Relaxed point defects in MgGeO3 (Cmcm)

Each is one defect in a periodic cell, named by the atoms that it adds and removes. Nearby atoms may have rearranged, and its site needn't be the most stable one. Unless it was free, the lattice is the bulk crystal's, which may come from another functional.

Pt in place of one Ge atom (Ge23Mg24O72Pt, charge +3, atomic moments summing to 0.9 μB), loosely relaxed in r2SCAN:
120
Lattice="8.4284 0 -6.9308 8.4284 0 6.9308 0 -9.3411 -6.9308" pbc="T T T"
O 7.032 -8.128 -10.876
O 9.826 -8.128 -10.879
Ge 8.428 -9.324 -10.333
O 8.428 -5.9 -9.976
O 5.64 -8.535 -8.672
O 8.428 -8.512 -8.661
O 11.215 -8.535 -8.671
Mg 4.231 -7.063 -8.65
Mg 12.626 -7.063 -8.662
Mg 8.429 -2.466 -8.746
Mg 7.024 -7.04 -8.586
Mg 9.832 -7.039 -8.585
O 5.628 -5.885 -7.344
O 8.428 -5.863 -7.341
O 11.229 -5.884 -7.346
Ge 2.923 -9.335 -6.931
Ge 5.663 -9.333 -6.931
Ge 8.428 -9.334 -6.93
Ge 11.193 -9.334 -6.93
Ge 13.938 -9.334 -6.931
Pt 16.848 -9.33 -6.928
Ge 7.022 -4.63 -6.927
Ge 9.834 -4.628 -6.929
O 1.477 -8.137 -6.452
O 4.263 -8.101 -6.498
O 7.042 -8.101 -6.501
O 9.815 -8.101 -6.501
O 12.595 -8.102 -6.496
O 15.376 -8.128 -6.453
O 5.615 -3.412 -6.511
O 8.427 -3.378 -6.518
O 11.241 -3.41 -6.514
Mg 5.631 -6.88 -5.232
Mg 8.429 -6.872 -5.225
Mg 11.226 -6.881 -5.233
O 1.414 -5.45 -5.197
O 4.225 -5.43 -5.199
O 7.028 -5.419 -5.201
O 9.83 -5.419 -5.201
O 12.629 -5.428 -5.199
O 15.445 -5.448 -5.197
O 5.627 -0.807 -5.211
O 8.43 -0.823 -5.166
O 11.231 -0.805 -5.212
Mg 2.843 -6.871 -5.115
Mg 14.014 -6.866 -5.112
Mg 7 -2.311 -5.084
Mg 9.859 -2.309 -5.082
O 4.209 -8.111 -3.89
O 7.031 -8.111 -3.881
O 9.825 -8.111 -3.882
O 12.647 -8.112 -3.895
O 2.812 -3.428 -3.882
O 5.62 -3.426 -3.879
O 8.428 -3.425 -3.875
O 11.236 -3.425 -3.876
O 14.046 -3.427 -3.885
Ge 5.613 -9.326 -3.473
Ge 11.243 -9.326 -3.473
Ge 1.404 -4.662 -3.467
Ge 4.22 -4.665 -3.467
Ge 7.023 -4.663 -3.467
Ge 9.834 -4.662 -3.467
Ge 12.636 -4.665 -3.466
Ge 15.452 -4.663 -3.468
Ge 5.614 -0.002 -3.457
Ge 11.243 -0.003 -3.458
O 5.621 -5.902 -3.06
O 8.429 -5.902 -3.064
O 11.235 -5.903 -3.058
O 14.046 -5.899 -3.052
O 2.809 -5.899 -3.05
O 4.21 -1.217 -3.036
O 7.03 -1.219 -3.047
O 9.826 -1.218 -3.047
O 12.647 -1.217 -3.041
Mg 6.998 -7.018 -1.858
Mg 9.856 -7.017 -1.856
O 8.427 -8.505 -1.763
Mg 2.842 -2.46 -1.828
Mg 14.013 -2.458 -1.827
O 5.625 -8.522 -1.719
O 11.229 -8.521 -1.719
O 1.412 -3.878 -1.739
O 4.226 -3.898 -1.736
O 7.026 -3.907 -1.735
O 9.829 -3.907 -1.735
O 12.632 -3.898 -1.736
O 15.443 -3.877 -1.738
Mg 8.427 -2.454 -1.702
Mg 5.631 -2.445 -1.697
Mg 11.226 -2.447 -1.698
O 1.476 -1.191 -0.473
O 15.38 -1.194 -0.478
O 5.614 -5.917 -0.422
O 8.43 -5.948 -0.424
O 11.242 -5.917 -0.424
O 4.263 -1.225 -0.435
O 7.042 -1.227 -0.427
O 9.814 -1.227 -0.427
O 12.595 -1.224 -0.431
Ge 4.213 -4.663 -0.002
Ge 7.024 -4.702 -0.008
Ge 9.833 -4.7 -0.009
Ge 12.642 -4.664 -0.002
O 8.428 -3.464 0.405
O 5.628 -3.444 0.411
O 11.228 -3.444 0.409
Mg 7.024 -2.289 1.645
Mg 9.833 -2.288 1.648
Mg 4.231 -2.264 1.734
Mg 12.626 -2.265 1.722
O 5.642 -0.792 1.741
O 8.428 -0.816 1.732
O 11.216 -0.792 1.742
Mg 8.428 -6.86 1.836
O 8.428 -3.427 3.039
Ge 8.428 -0.008 3.406
O 9.825 -1.2 3.949
O 7.029 -1.2 3.951

Co in place of one Ge atom (CoGe23Mg24O72, charge -1), loosely relaxed in r2SCAN:
120
Lattice="8.4284 0 -6.9308 8.4284 0 6.9308 0 -9.3411 -6.9308" pbc="T T T"
O 7.016 -8.106 -10.822
O 9.839 -8.109 -10.822
O 8.428 -5.895 -9.95
O 5.617 -8.555 -8.667
O 8.427 -8.561 -8.672
O 11.236 -8.555 -8.667
Mg 4.21 -7.1 -8.667
Mg 7.025 -7.104 -8.684
Mg 9.828 -7.103 -8.683
Mg 12.644 -7.099 -8.672
O 7.032 -3.876 -8.66
Mg 8.428 -2.357 -8.518
O 5.616 -5.903 -7.356
O 11.24 -5.903 -7.356
O 8.428 -5.905 -7.348
Ge 4.213 -4.672 -6.932
Ge 7.023 -4.679 -6.935
Ge 9.833 -4.678 -6.935
O 1.43 -8.087 -6.535
O 4.213 -8.112 -6.515
O 7.021 -8.113 -6.515
O 9.833 -8.113 -6.514
O 12.641 -8.112 -6.514
O 15.425 -8.086 -6.535
O 5.616 -3.449 -6.508
O 8.428 -3.445 -6.507
O 11.241 -3.449 -6.507
Mg 7.033 -2.208 -5.265
Mg 9.822 -2.208 -5.264
Mg 2.802 -6.925 -5.209
Mg 5.615 -6.923 -5.191
Mg 8.429 -6.926 -5.173
Mg 11.242 -6.923 -5.194
Mg 14.055 -6.926 -5.206
O 1.395 -5.467 -5.203
O 4.21 -5.462 -5.201
O 7.02 -5.462 -5.201
O 9.837 -5.462 -5.201
O 12.647 -5.461 -5.2
O 5.606 -0.783 -5.189
O 8.428 -0.783 -5.183
O 11.249 -0.783 -5.189
O 4.213 -8.109 -3.89
O 7.017 -8.113 -3.899
O 9.836 -8.111 -3.897
O 12.643 -8.111 -3.89
O 2.803 -3.446 -3.892
O 5.611 -3.445 -3.887
O 8.428 -3.443 -3.885
O 11.245 -3.445 -3.888
O 14.053 -3.446 -3.892
Ge 1.393 -4.672 -3.466
Ge 4.208 -4.672 -3.466
Ge 7.024 -4.672 -3.466
Ge 9.833 -4.672 -3.466
Ge 12.647 -4.672 -3.466
Ge 15.464 -4.672 -3.465
Ge 5.62 -0.003 -3.467
Ge 8.426 -0.003 -3.491
Ge 11.237 -0.003 -3.468
Ge 8.427 -9.339 -3.442
O 2.803 -5.898 -3.04
O 5.611 -5.899 -3.046
O 8.429 -5.899 -3.047
O 11.244 -5.899 -3.046
O 14.052 -5.897 -3.04
O 4.212 -1.233 -3.043
O 7.018 -1.233 -3.035
O 9.836 -1.231 -3.036
O 12.642 -1.235 -3.042
Mg 8.428 -2.418 -1.759
O 5.606 -8.561 -1.743
O 8.426 -8.561 -1.748
O 11.249 -8.561 -1.744
Mg 7.031 -7.136 -1.655
Mg 9.822 -7.136 -1.671
O 1.395 -3.876 -1.729
O 4.209 -3.882 -1.732
O 7.02 -3.881 -1.731
O 9.836 -3.881 -1.732
O 12.646 -3.882 -1.732
Mg 2.802 -2.417 -1.728
Mg 5.615 -2.42 -1.739
Mg 11.241 -2.421 -1.74
Mg 14.055 -2.419 -1.724
O 5.617 -5.897 -0.426
O 8.427 -5.897 -0.425
O 11.24 -5.897 -0.425
O 1.429 -1.257 -0.398
O 15.425 -1.257 -0.396
O 4.213 -1.232 -0.419
O 7.021 -1.231 -0.418
O 9.833 -1.23 -0.418
O 12.642 -1.232 -0.418
Ge 4.216 -4.673 -0.002
Ge 7.021 -4.665 0.003
Ge 9.835 -4.666 0.002
Co -0.001 -0.001 -0.001
Ge 2.773 -0.002 -0.001
Ge 5.608 -0.002 -0.001
Ge 8.427 -0.001 -0.001
Ge 11.247 -0.001 -0.001
Ge 14.08 -0.001 -0.001
O 5.616 -3.44 0.424
O 8.428 -3.439 0.415
O 11.24 -3.44 0.424
Mg 8.428 -6.986 1.59
O 7.033 -5.467 1.728
Mg 4.209 -2.244 1.734
Mg 12.645 -2.244 1.736
O 5.618 -0.788 1.735
O 8.427 -0.783 1.74
O 11.237 -0.788 1.735
Mg 7.025 -2.24 1.753
Mg 9.829 -2.24 1.752
O 8.428 -3.45 3.017
Ge 5.618 0 3.466
Ge 11.235 0 3.466
O 7.016 -1.236 3.89
O 9.838 -1.236 3.89

Co in place of one Ge atom (CoGe23Mg24O72, charge +1, atomic moments summing to 1.9 μB), loosely relaxed in r2SCAN:
120
Lattice="8.4284 0 -6.9308 8.4284 0 6.9308 0 -9.3411 -6.9308" pbc="T T T"
O 7.012 -8.111 -10.854
O 9.842 -8.111 -10.855
Ge 8.427 -9.315 -10.396
O 8.428 -5.901 -9.961
O 5.621 -8.552 -8.668
O 11.232 -8.552 -8.667
O 8.427 -8.539 -8.671
Mg 4.21 -7.091 -8.656
Mg 12.643 -7.091 -8.664
Mg 7.022 -7.077 -8.636
Mg 9.832 -7.077 -8.633
Mg 8.428 -2.417 -8.595
O 5.619 -5.9 -7.349
O 8.428 -5.891 -7.341
O 11.237 -5.899 -7.348
Ge 4.214 -4.672 -6.932
Ge 7.022 -4.661 -6.928
Ge 9.834 -4.66 -6.928
O 1.364 -8.158 -6.496
O 15.492 -8.157 -6.498
O 4.205 -8.111 -6.505
O 7.023 -8.114 -6.505
O 9.832 -8.114 -6.504
O 12.648 -8.112 -6.504
O 5.623 -3.427 -6.516
O 8.428 -3.416 -6.505
O 11.232 -3.426 -6.516
Mg 5.623 -6.907 -5.21
Mg 8.428 -6.912 -5.193
Mg 11.234 -6.907 -5.214
O 1.404 -5.463 -5.202
O 15.453 -5.463 -5.202
O 4.223 -5.446 -5.199
O 7.026 -5.449 -5.197
O 9.831 -5.448 -5.197
O 12.634 -5.445 -5.199
Mg 7.024 -2.261 -5.151
O 5.629 -0.796 -5.209
O 8.427 -0.777 -5.213
O 11.226 -0.796 -5.209
Mg 2.829 -6.891 -5.135
Mg 14.028 -6.891 -5.134
Mg 9.83 -2.26 -5.149
O 4.219 -8.114 -3.886
O 7.036 -8.122 -3.871
O 9.818 -8.121 -3.87
O 12.636 -8.114 -3.886
O 2.809 -3.441 -3.884
O 5.619 -3.438 -3.881
O 8.428 -3.437 -3.882
O 11.237 -3.437 -3.881
O 14.047 -3.442 -3.885
Ge 1.395 -4.672 -3.466
Ge 4.215 -4.672 -3.466
Ge 7.021 -4.673 -3.466
Ge 9.835 -4.672 -3.466
Ge 12.641 -4.672 -3.466
Ge 15.462 -4.672 -3.466
Ge 5.615 -0.002 -3.467
Ge 11.238 -0.002 -3.467
O 5.619 -5.907 -3.05
O 8.428 -5.907 -3.05
O 11.237 -5.906 -3.05
O 7.036 -1.222 -3.062
O 9.818 -1.222 -3.063
O 2.809 -5.902 -3.047
O 14.047 -5.902 -3.048
O 4.218 -1.23 -3.047
O 12.636 -1.229 -3.047
Mg 7.024 -7.084 -1.774
Mg 9.829 -7.083 -1.786
Mg 2.829 -2.453 -1.801
Mg 14.027 -2.452 -1.797
O 8.427 -8.566 -1.72
O 5.628 -8.547 -1.724
O 11.226 -8.547 -1.724
O 1.403 -3.88 -1.73
O 4.223 -3.899 -1.733
O 7.025 -3.895 -1.735
O 9.831 -3.895 -1.734
O 12.634 -3.898 -1.733
O 15.452 -3.881 -1.73
Mg 5.622 -2.437 -1.719
Mg 8.428 -2.432 -1.738
Mg 11.234 -2.437 -1.72
O 5.624 -5.918 -0.416
O 8.428 -5.927 -0.426
O 11.232 -5.917 -0.416
O 1.362 -1.186 -0.436
O 4.206 -1.232 -0.429
O 7.022 -1.23 -0.428
O 9.832 -1.23 -0.429
O 12.649 -1.233 -0.428
O 15.491 -1.185 -0.436
Ge 4.214 -4.672 -0.001
Ge 7.022 -4.683 -0.004
Ge 9.834 -4.684 -0.004
Co 0 -0.001 -0.001
Ge 2.815 -0.002 -0.001
Ge 5.615 -0.002 -0.001
Ge 8.427 -0.002 -0.001
Ge 11.239 -0.001 -0.001
Ge 14.04 -0.001 -0.001
O 8.428 -3.453 0.409
O 5.619 -3.444 0.416
O 11.237 -3.444 0.416
Mg 8.428 -6.927 1.664
Mg 4.21 -2.253 1.728
Mg 7.022 -2.266 1.705
Mg 9.833 -2.267 1.702
Mg 12.645 -2.253 1.726
O 5.622 -0.792 1.735
O 8.428 -0.805 1.738
O 11.233 -0.792 1.735
O 8.428 -3.443 3.029
Ge 5.616 -0.001 3.465
Ge 8.427 -0.028 3.464
Ge 11.239 0 3.465
O 7.012 -1.233 3.921
O 9.842 -1.232 3.922

Co in place of one Ge atom (CoGe23Mg24O72, charge -3, atomic moments summing to 2.1 μB), relaxed in r2SCAN:
120
Lattice="8.4284 0 -6.9308 8.4284 0 6.9308 0 -9.3411 -6.9308" pbc="T T T"
O 7.024 -8.135 -10.798
O 9.83 -8.134 -10.799
O 8.427 -5.897 -9.937
O 5.621 -8.554 -8.664
O 8.427 -8.577 -8.668
O 11.235 -8.555 -8.665
Mg 4.218 -7.102 -8.654
Mg 7.031 -7.118 -8.711
Mg 9.826 -7.119 -8.709
Mg 12.637 -7.102 -8.663
O 7.039 -3.868 -8.658
O 9.815 -3.869 -8.659
Mg 8.427 -2.3 -8.441
O 5.617 -5.91 -7.364
O 11.237 -5.913 -7.364
O 8.428 -5.909 -7.349
Ge 4.214 -4.674 -6.926
Ge 7.018 -4.689 -6.941
Ge 9.837 -4.688 -6.942
Ge 12.642 -4.675 -6.927
Co 8.428 -0.004 -6.926
O 4.259 -8.113 -6.513
O 7.034 -8.11 -6.53
O 9.821 -8.11 -6.53
O 12.594 -8.116 -6.511
O 1.581 -8.006 -6.498
O 15.274 -8.001 -6.496
O 5.602 -3.48 -6.48
O 11.254 -3.483 -6.476
O 8.428 -3.443 -6.51
Mg 7.023 -2.21 -5.313
Mg 9.832 -2.207 -5.333
Mg 2.795 -6.951 -5.223
Mg 14.064 -6.95 -5.195
Mg 5.613 -6.937 -5.184
Mg 8.428 -6.928 -5.168
Mg 11.244 -6.939 -5.201
O 1.389 -5.48 -5.195
O 4.2 -5.479 -5.195
O 7.019 -5.468 -5.203
O 9.837 -5.468 -5.204
O 12.657 -5.481 -5.195
O 15.469 -5.479 -5.194
O 5.597 -0.795 -5.171
O 11.258 -0.795 -5.174
O 8.426 -0.866 -5.1
O 6.986 -8.097 -3.953
O 4.2 -8.111 -3.888
O 9.87 -8.097 -3.95
O 12.658 -8.11 -3.888
O 8.426 -3.455 -3.874
O 2.799 -3.446 -3.887
O 5.607 -3.447 -3.884
O 11.249 -3.447 -3.881
O 14.056 -3.448 -3.889
Ge 5.623 -9.334 -3.464
Ge 11.236 -9.332 -3.467
Ge 1.389 -4.677 -3.461
Ge 4.21 -4.673 -3.461
Ge 7.022 -4.675 -3.46
Ge 9.834 -4.674 -3.462
Ge 12.646 -4.675 -3.461
Ge 15.466 -4.673 -3.46
Ge 5.619 -0.017 -3.453
Ge 8.428 -0.049 -3.475
Ge 11.233 -0.015 -3.457
Ge 8.426 -9.299 -3.447
O 2.8 -5.9 -3.034
O 5.606 -5.901 -3.042
O 8.43 -5.893 -3.049
O 11.249 -5.901 -3.038
O 14.057 -5.902 -3.036
O 6.985 -1.252 -2.97
O 9.869 -1.252 -2.968
O 4.196 -1.239 -3.033
O 12.656 -1.237 -3.033
O 8.429 -8.483 -1.821
Mg 8.428 -2.42 -1.758
O 5.597 -8.554 -1.747
O 11.258 -8.554 -1.75
O 4.199 -3.867 -1.727
O 7.019 -3.88 -1.718
O 9.836 -3.88 -1.719
O 12.656 -3.869 -1.727
Mg 2.791 -2.398 -1.726
Mg 5.612 -2.41 -1.718
Mg 11.243 -2.411 -1.733
Mg 14.061 -2.397 -1.7
Mg 7.023 -7.142 -1.584
Mg 9.832 -7.139 -1.613
O 5.602 -5.866 -0.446
O 8.427 -5.906 -0.413
O 11.254 -5.869 -0.442
O 1.581 -1.348 -0.425
O 15.274 -1.342 -0.424
O 4.261 -1.233 -0.409
O 7.033 -1.238 -0.391
O 9.821 -1.238 -0.391
O 12.596 -1.235 -0.408
Ge 7.019 -4.661 0.02
Ge 9.837 -4.661 0.018
Ge 2.781 -0.006 0.001
Ge 5.622 -0.002 0.007
Ge 8.427 -0.004 0.004
Ge 11.233 -0.005 0.003
Ge 14.073 -0.002 0.008
O 5.618 -3.437 0.441
O 8.428 -3.44 0.427
O 11.239 -3.439 0.442
Mg 8.428 -7.048 1.52
Mg 4.218 -2.246 1.739
Mg 12.637 -2.246 1.735
O 5.62 -0.794 1.743
O 8.428 -0.771 1.746
O 11.234 -0.794 1.743
Mg 7.03 -2.229 1.787
Mg 9.824 -2.231 1.788
O 8.429 -3.452 3.014
O 7.026 -1.215 3.878
O 9.83 -1.214 3.877

Co in place of one Ge atom (CoGe23Mg24O72, charge -2, atomic moments summing to 3 μB), loosely relaxed in r2SCAN:
120
Lattice="8.4284 0 -6.9308 8.4284 0 6.9308 0 -9.3411 -6.9308" pbc="T T T"
O 7.024 -8.122 -10.806
O 9.831 -8.123 -10.805
O 8.428 -5.893 -9.944
O 5.621 -8.556 -8.67
O 8.427 -8.572 -8.67
O 11.233 -8.556 -8.67
Mg 4.218 -7.103 -8.663
Mg 7.029 -7.115 -8.706
Mg 9.825 -7.115 -8.706
Mg 12.638 -7.103 -8.663
O 7.035 -3.875 -8.662
Mg 8.427 -2.325 -8.469
O 5.617 -5.908 -7.364
O 8.428 -5.903 -7.351
O 11.238 -5.907 -7.364
Ge 4.214 -4.672 -6.932
Ge 7.018 -4.685 -6.943
Ge 9.837 -4.684 -6.942
O 4.253 -8.114 -6.518
O 7.033 -8.108 -6.528
O 9.823 -8.107 -6.528
O 12.604 -8.113 -6.518
O 1.555 -8.012 -6.502
O 15.301 -8.014 -6.504
O 5.604 -3.473 -6.49
O 11.251 -3.472 -6.492
O 8.427 -3.444 -6.512
Mg 7.022 -2.209 -5.31
Mg 9.832 -2.21 -5.298
Mg 2.796 -6.941 -5.207
Mg 5.613 -6.93 -5.202
Mg 8.428 -6.922 -5.172
Mg 11.242 -6.93 -5.196
Mg 14.059 -6.941 -5.216
O 1.392 -5.468 -5.201
O 4.202 -5.471 -5.2
O 7.02 -5.462 -5.206
O 9.836 -5.462 -5.205
O 12.653 -5.471 -5.2
O 15.464 -5.469 -5.201
O 5.598 -0.789 -5.182
O 11.257 -0.789 -5.18
O 8.427 -0.835 -5.12
O 4.202 -8.11 -3.892
O 6.997 -8.098 -3.934
O 9.858 -8.099 -3.935
O 12.652 -8.111 -3.892
O 8.428 -3.451 -3.882
O 2.801 -3.448 -3.893
O 5.608 -3.446 -3.885
O 11.248 -3.446 -3.887
O 14.056 -3.447 -3.892
Ge 5.621 -9.333 -3.469
Ge 8.428 -9.313 -3.454
Ge 11.233 -9.334 -3.467
Ge 1.39 -4.671 -3.466
Ge 4.21 -4.672 -3.466
Ge 7.021 -4.672 -3.466
Ge 9.834 -4.672 -3.466
Ge 12.646 -4.671 -3.466
Ge 15.466 -4.673 -3.466
Ge 5.622 -0.009 -3.465
Ge 8.427 -0.031 -3.478
Ge 11.234 -0.01 -3.464
O 8.427 -5.893 -3.05
O 2.8 -5.897 -3.041
O 5.608 -5.897 -3.046
O 11.248 -5.897 -3.047
O 14.054 -5.896 -3.04
O 4.204 -1.233 -3.04
O 6.997 -1.245 -2.997
O 9.858 -1.246 -2.998
O 12.653 -1.233 -3.04
O 5.598 -8.554 -1.752
O 11.257 -8.554 -1.751
O 8.428 -8.508 -1.812
Mg 8.428 -2.421 -1.76
O 1.392 -3.874 -1.731
O 4.202 -3.873 -1.733
O 7.019 -3.882 -1.727
O 9.836 -3.882 -1.727
O 12.653 -3.872 -1.732
Mg 2.797 -2.402 -1.715
Mg 5.614 -2.414 -1.737
Mg 11.242 -2.413 -1.73
Mg 14.06 -2.403 -1.726
Mg 7.023 -7.135 -1.631
Mg 9.833 -7.135 -1.624
O 5.605 -5.871 -0.441
O 8.428 -5.9 -0.42
O 11.251 -5.87 -0.442
O 1.554 -1.331 -0.428
O 15.3 -1.332 -0.43
O 4.252 -1.231 -0.414
O 7.032 -1.237 -0.404
O 9.823 -1.236 -0.404
O 12.602 -1.23 -0.415
Ge 4.213 -4.672 -0.001
Ge 7.019 -4.66 0.01
Ge 9.837 -4.659 0.01
Co -0.001 -0.002 -0.001
Ge 2.783 -0.001 0
Ge 5.624 -0.002 -0.002
Ge 8.427 -0.002 -0.001
Ge 11.232 0 0
Ge 14.071 -0.002 -0.002
O 5.617 -3.437 0.431
O 8.428 -3.44 0.418
O 11.239 -3.436 0.431
Mg 8.428 -7.019 1.537
Mg 4.218 -2.24 1.728
Mg 12.637 -2.241 1.731
O 5.622 -0.787 1.738
O 8.428 -0.772 1.738
O 11.234 -0.787 1.738
Mg 7.03 -2.228 1.775
Mg 9.826 -2.228 1.774
O 8.428 -3.451 3.012
O 7.024 -1.221 3.873
O 9.831 -1.221 3.874

Co in place of one Ge atom (CoGe23Mg24O72, atomic moments summing to 1 μB), loosely relaxed in r2SCAN:
120
Lattice="8.4284 0 -6.9308 8.4284 0 6.9308 0 -9.3411 -6.9308" pbc="T T T"
O 7.014 -8.109 -10.831
O 9.839 -8.108 -10.828
Ge 8.427 -9.329 -10.4
O 8.428 -5.899 -9.956
O 2.813 -8.562 -8.664
O 5.618 -8.557 -8.665
O 11.233 -8.557 -8.665
O 14.041 -8.561 -8.661
O 8.426 -8.548 -8.666
Mg 4.209 -7.1 -8.663
Mg 7.021 -7.094 -8.667
Mg 9.83 -7.093 -8.666
Mg 12.643 -7.1 -8.671
O 7.027 -3.881 -8.659
Mg 8.426 -2.396 -8.551
O 5.617 -5.904 -7.352
O 11.239 -5.903 -7.353
O 8.428 -5.9 -7.345
Ge 4.213 -4.675 -6.93
Ge 7.023 -4.677 -6.93
Ge 9.833 -4.675 -6.93
Ge 12.642 -4.675 -6.931
Co 8.427 -0.005 -6.927
O 1.39 -8.122 -6.525
O 4.208 -8.111 -6.508
O 7.02 -8.116 -6.503
O 9.833 -8.117 -6.503
O 12.648 -8.114 -6.507
O 15.465 -8.128 -6.524
O 5.623 -3.44 -6.51
O 8.428 -3.43 -6.506
O 11.233 -3.438 -6.51
Mg 2.815 -6.912 -5.166
Mg 5.619 -6.918 -5.194
Mg 8.429 -6.925 -5.171
Mg 11.239 -6.918 -5.201
Mg 14.041 -6.911 -5.161
O 1.4 -5.467 -5.202
O 4.216 -5.456 -5.199
O 7.024 -5.46 -5.197
O 9.834 -5.459 -5.198
O 12.641 -5.456 -5.199
O 15.457 -5.468 -5.202
Mg 7.022 -2.232 -5.225
Mg 9.828 -2.232 -5.215
O 5.611 -0.786 -5.195
O 8.424 -0.771 -5.203
O 11.24 -0.787 -5.197
O 4.215 -8.111 -3.885
O 7.03 -8.123 -3.878
O 9.821 -8.122 -3.876
O 12.638 -8.112 -3.886
O 2.806 -3.445 -3.885
O 5.615 -3.444 -3.883
O 8.427 -3.442 -3.887
O 11.241 -3.444 -3.884
O 14.05 -3.446 -3.886
Ge 1.393 -4.674 -3.464
Ge 4.212 -4.675 -3.464
Ge 7.023 -4.675 -3.464
Ge 9.833 -4.674 -3.465
Ge 12.644 -4.674 -3.464
Ge 15.462 -4.674 -3.465
Ge 5.615 -0.007 -3.465
Ge 11.238 -0.005 -3.467
O 7.031 -1.226 -3.05
O 9.822 -1.227 -3.051
O 2.805 -5.903 -3.044
O 5.614 -5.905 -3.046
O 8.429 -5.906 -3.043
O 11.241 -5.905 -3.047
O 14.05 -5.903 -3.044
O 4.215 -1.237 -3.042
O 12.636 -1.237 -3.042
Mg 2.815 -2.437 -1.769
Mg 8.428 -2.423 -1.758
Mg 14.04 -2.437 -1.76
O 8.428 -8.577 -1.723
Mg 7.024 -7.118 -1.695
Mg 9.831 -7.117 -1.717
O 1.399 -3.879 -1.728
O 4.215 -3.893 -1.73
O 7.023 -3.889 -1.732
O 9.832 -3.889 -1.732
O 12.64 -3.893 -1.731
Mg 5.618 -2.43 -1.73
Mg 11.238 -2.431 -1.731
O 5.623 -5.912 -0.418
O 8.427 -5.917 -0.424
O 11.234 -5.91 -0.419
O 1.386 -1.22 -0.405
O 4.204 -1.235 -0.42
O 7.019 -1.233 -0.424
O 9.832 -1.232 -0.424
O 12.644 -1.239 -0.42
O 15.461 -1.227 -0.402
Ge 7.021 -4.673 0.001
Ge 9.835 -4.675 -0.001
Ge 2.796 0 0.002
Ge 5.611 -0.003 0.002
Ge 8.425 -0.003 0.001
Ge 11.242 -0.004 0.001
Ge 14.054 -0.009 0.001
O 8.428 -3.45 0.415
O 5.616 -3.445 0.423
O 11.238 -3.445 0.424
Mg 8.43 -6.953 1.628
Mg 7.021 -2.254 1.739
Mg 9.83 -2.256 1.734
Mg 4.209 -2.248 1.737
Mg 12.642 -2.248 1.739
O 5.618 -0.791 1.737
O 8.427 -0.8 1.738
O 11.233 -0.791 1.737
O 8.428 -3.45 3.025
Ge 5.615 -0.002 3.47
Ge 8.425 -0.021 3.474
Ge 11.238 -0.002 3.468
O 7.012 -1.241 3.901
O 9.839 -1.239 3.904

Mn in place of one Ge atom (Ge23Mg24MnO72, charge +3, atomic moments summing to 2 μB), loosely relaxed in r2SCAN:
120
Lattice="8.4284 0 -6.9308 8.4284 0 6.9308 0 -9.3411 -6.9308" pbc="T T T"
O 7.017 -8.121 -10.867
O 9.839 -8.12 -10.868
O 8.428 -5.903 -9.965
O 5.626 -8.551 -8.669
O 11.228 -8.55 -8.668
O 8.427 -8.539 -8.681
Mg 8.427 -2.427 -8.68
Mg 4.214 -7.088 -8.648
Mg 7.019 -7.072 -8.6
Mg 9.835 -7.072 -8.601
Mg 12.641 -7.089 -8.649
O 5.623 -5.892 -7.351
O 11.232 -5.891 -7.352
O 8.426 -5.88 -7.347
Ge 4.214 -4.672 -6.931
Ge 7.021 -4.645 -6.924
Ge 9.832 -4.645 -6.924
Mn 8.427 -0.002 -6.932
O 1.362 -8.168 -6.456
O 15.494 -8.168 -6.456
O 4.215 -8.112 -6.501
O 7.029 -8.111 -6.509
O 9.827 -8.111 -6.508
O 12.641 -8.111 -6.5
O 5.619 -3.425 -6.507
O 8.428 -3.415 -6.493
O 11.237 -3.425 -6.506
Mg 5.626 -6.912 -5.225
Mg 8.428 -6.909 -5.222
Mg 11.229 -6.911 -5.221
O 1.406 -5.47 -5.199
O 4.227 -5.45 -5.197
O 15.451 -5.469 -5.2
O 7.025 -5.45 -5.197
O 9.831 -5.449 -5.198
O 12.629 -5.45 -5.198
O 5.635 -0.803 -5.22
O 8.427 -0.788 -5.212
O 11.22 -0.803 -5.222
Mg 2.838 -6.892 -5.129
Mg 14.019 -6.892 -5.122
Mg 7.028 -2.271 -5.093
Mg 9.827 -2.27 -5.088
O 4.215 -8.115 -3.883
O 7.025 -8.115 -3.875
O 9.829 -8.115 -3.875
O 12.641 -8.116 -3.885
O 2.81 -3.44 -3.886
O 5.621 -3.442 -3.889
O 8.427 -3.438 -3.881
O 11.233 -3.442 -3.892
O 14.047 -3.441 -3.889
Ge 5.613 -9.337 -3.47
Ge 11.241 -9.336 -3.47
Ge 1.403 -4.672 -3.466
Ge 4.213 -4.673 -3.467
Ge 7.025 -4.672 -3.466
Ge 9.831 -4.673 -3.466
Ge 12.642 -4.672 -3.465
Ge 15.452 -4.673 -3.465
Ge 5.614 -0.007 -3.463
Ge 8.428 0.001 -3.462
Ge 11.242 -0.007 -3.463
O 8.428 -5.905 -3.05
O 7.025 -1.228 -3.058
O 9.83 -1.228 -3.058
O 2.809 -5.902 -3.043
O 5.622 -5.901 -3.04
O 11.234 -5.902 -3.043
O 14.046 -5.903 -3.045
O 4.214 -1.228 -3.048
O 12.64 -1.228 -3.05
Mg 7.028 -7.073 -1.841
Mg 9.827 -7.073 -1.842
Mg 2.836 -2.452 -1.815
Mg 14.019 -2.451 -1.804
O 8.427 -8.556 -1.721
O 5.635 -8.541 -1.711
O 11.22 -8.54 -1.712
O 1.405 -3.874 -1.732
O 4.226 -3.894 -1.733
O 7.025 -3.894 -1.734
O 9.831 -3.894 -1.735
O 12.629 -3.893 -1.735
O 15.45 -3.874 -1.732
Mg 5.627 -2.433 -1.711
Mg 8.428 -2.435 -1.711
Mg 11.23 -2.433 -1.706
O 1.361 -1.176 -0.478
O 15.492 -1.176 -0.477
O 5.619 -5.92 -0.425
O 8.428 -5.928 -0.439
O 11.237 -5.919 -0.424
O 4.214 -1.233 -0.433
O 7.028 -1.233 -0.425
O 9.826 -1.233 -0.424
O 12.64 -1.232 -0.432
Ge 4.214 -4.672 -0.001
Ge 7.023 -4.698 -0.007
Ge 9.835 -4.699 -0.007
Ge 2.837 -0.001 -0.002
Ge 5.625 -0.002 -0.001
Ge 8.428 -0.002 -0.001
Ge 11.23 -0.001 -0.001
Ge 14.019 -0.002 -0.001
O 5.623 -3.452 0.42
O 8.43 -3.464 0.415
O 11.233 -3.451 0.419
Mg 8.428 -6.916 1.749
Mg 4.214 -2.254 1.715
Mg 7.02 -2.272 1.674
Mg 9.836 -2.272 1.667
Mg 12.641 -2.256 1.717
O 5.626 -0.793 1.735
O 8.428 -0.804 1.748
O 11.229 -0.793 1.736
O 8.428 -3.441 3.034
Ge 8.427 -0.003 3.459
O 7.016 -1.224 3.933
O 9.838 -1.222 3.934
